Relaxed point defects in Gd2Si2O7 (P-1)

Each is one defect in a periodic cell, named by the atoms that it adds and removes. Nearby atoms may have rearranged, and its site needn't be the most stable one. Unless it was free, the lattice is the bulk crystal's, which may come from another functional.

One O vacancy (Gd24O83Si24), relaxed in r2SCAN:
131
Lattice="6.8528 -6.7156 -0.023 6.819 0.8814 -12.1131 20.0368 -0.0144 -0.0288" pbc="T T T"
O 15.154 -5.285 -12.092
O 21.898 -5.262 -12.13
O 28.566 -5.26 -12.131
O 25.342 0.31 -12.133
O 18.296 -3.913 -11.072
O 13.557 -1.408 -11.128
O 20.252 -1.41 -11.144
O 26.938 -1.413 -11.14
O 11.582 -3.966 -10.987
O 24.946 -3.981 -11.022
Gd 15.767 -0.426 -10.85
Gd 9.093 -0.388 -10.845
Gd 22.43 -0.392 -10.842
Gd 13.935 -3.714 -10.715
Gd 20.616 -3.734 -10.733
Gd 27.302 -3.742 -10.741
Si 12.479 -0.229 -10.699
Si 19.172 -0.232 -10.72
Si 25.888 -0.215 -10.703
O 15.975 -2.726 -10.598
O 22.66 -2.682 -10.589
O 29.33 -2.683 -10.614
Si 16.971 -3.949 -10.085
Si 10.325 -3.77 -10.006
Si 23.688 -3.799 -10.035
O 13.685 -5.903 -9.857
O 20.275 -5.905 -9.903
O 26.973 -5.917 -9.912
O 17.911 -0.727 -9.856
O 11.226 -0.742 -9.827
O 24.618 -0.706 -9.845
O 22.829 -5.12 -9.625
O 29.497 -5.101 -9.623
O 10.878 -3.287 -8.454
O 17.571 -3.343 -8.501
O 24.26 -3.322 -8.485
O 14.066 -3.325 -8.292
O 20.759 -3.31 -8.311
O 27.435 -3.294 -8.332
O 8.733 -0.856 -8.329
O 15.426 -0.927 -8.317
O 22.104 -0.907 -8.321
Gd 21.074 -5.583 -7.803
Gd 27.734 -5.573 -7.797
Gd 14.302 -5.571 -7.689
Gd 17.73 -1.09 -7.682
Gd 24.391 -1.067 -7.667
Gd 11.037 -1.022 -7.631
O 12.021 -5.585 -7.528
O 18.766 -5.601 -7.524
O 25.43 -5.609 -7.548
Si 7.824 -1.953 -7.5
Si 14.498 -1.999 -7.485
Si 21.181 -1.991 -7.495
Si 17.73 -4.415 -7.267
Si 24.415 -4.42 -7.253
Si 11.02 -4.382 -7.222
O 6.578 -1.051 -6.941
O 13.262 -1.077 -6.947
O 19.943 -1.078 -6.948
O 16.341 -5.094 -6.791
O 23.026 -5.064 -6.752
O 9.638 -5.027 -6.711
O 8.781 -2.358 -6.194
O 15.436 -2.42 -6.166
O 22.131 -2.406 -6.183
O 18.247 -3.462 -6.006
O 11.593 -3.422 -6.002
O 24.962 -3.445 -6.027
O 17.344 -0.786 -5.43
O 24.017 -0.769 -5.421
O 10.662 -0.743 -5.388
O 13.766 -4.779 -5.237
O 20.446 -4.781 -5.215
O 27.132 -4.785 -5.22
Si 15.971 -1.464 -4.927
Si 22.647 -1.464 -4.928
Si 9.285 -1.44 -4.917
Si 12.533 -3.85 -4.686
Si 19.204 -3.86 -4.689
Si 25.888 -3.864 -4.697
O 8.253 -0.268 -4.599
O 14.949 -0.285 -4.603
O 21.617 -0.294 -4.601
Gd 9.303 -4.861 -4.453
Gd 22.659 -4.851 -4.505
Gd 16.008 -4.846 -4.514
Gd 12.639 -0.268 -4.372
Gd 19.304 -0.278 -4.392
Gd 5.942 -0.27 -4.344
O 11.607 -4.929 -3.859
O 18.283 -4.935 -3.852
O 24.954 -4.941 -3.877
O 12.966 -2.537 -3.866
O 19.624 -2.538 -3.874
O 6.27 -2.531 -3.846
O 9.451 -2.553 -3.703
O 16.147 -2.563 -3.7
O 22.82 -2.566 -3.707
O 17.573 -0.751 -2.553
O 10.883 -0.74 -2.56
O 4.215 -0.74 -2.545
O 15.82 -5.125 -2.318
O 22.497 -5.125 -2.304
O 13.399 0.103 -2.254
O 20.075 0.101 -2.273
O 9.146 -5.127 -2.249
Si 10.025 -2.064 -2.154
Si 16.706 -2.071 -2.151
Si 23.388 -2.073 -2.161
O 6.717 0.103 -2.234
O 4.389 -3.157 -1.56
O 11.074 -3.156 -1.597
O 17.748 -3.161 -1.57
Si 7.857 -5.602 -1.414
Si 14.557 -5.6 -1.443
Si 21.224 -5.602 -1.446
Gd 6.404 -2.087 -1.414
Gd 13.09 -2.091 -1.431
Gd 19.763 -2.086 -1.432
Gd 17.985 -5.455 -1.332
Gd 24.666 -5.459 -1.339
Gd 11.327 -5.436 -1.304
O 8.769 -1.875 -1.166
O 15.45 -1.865 -1.168
O 22.133 -1.87 -1.174
O 6.806 -4.393 -1.006
O 13.507 -4.393 -1.029
O 20.168 -4.401 -1.026
O 5.088 -0.61 -0.012
O 11.802 -0.599 -0.036
